Relaxed surfaces of SrSiC3 (P6/mmm)

Miller indices refer to the conventional cell with roughly a = 4.3 Å, c = 9.4 Å. A slab's termination, or an adsorbate's site, needn't be the most stable one. Unless it was free, the lattice is the bulk crystal's, which may come from another functional.

A (0001) slab (12 C, 4 Si and 4 Sr atoms), relaxed in r2SCAN with the first 9 atoms held:
20
Lattice="4.3051 0 0 -2.1525 3.7283 0 0 0 31.471" pbc="T T F"
C 1.435 0 14.472
C 2.87 0 14.472
C -0.717 1.243 14.472
C 0.717 1.243 14.472
C -1.435 2.486 14.472
C 1.435 2.486 14.472
Sr 0 0 16.999
Si 2.153 1.243 19.121
Si 0 2.486 19.121
Sr 0 0 7.68
Si 2.153 1.243 9.813
Si 0 2.486 9.813
Sr 0 0 11.94
Sr 0 0 21.229
C 1.435 0 23.785
C 2.87 0 23.785
C -0.717 1.242 23.785
C 0.717 1.242 23.785
C -1.435 2.486 23.785
C 1.435 2.486 23.785
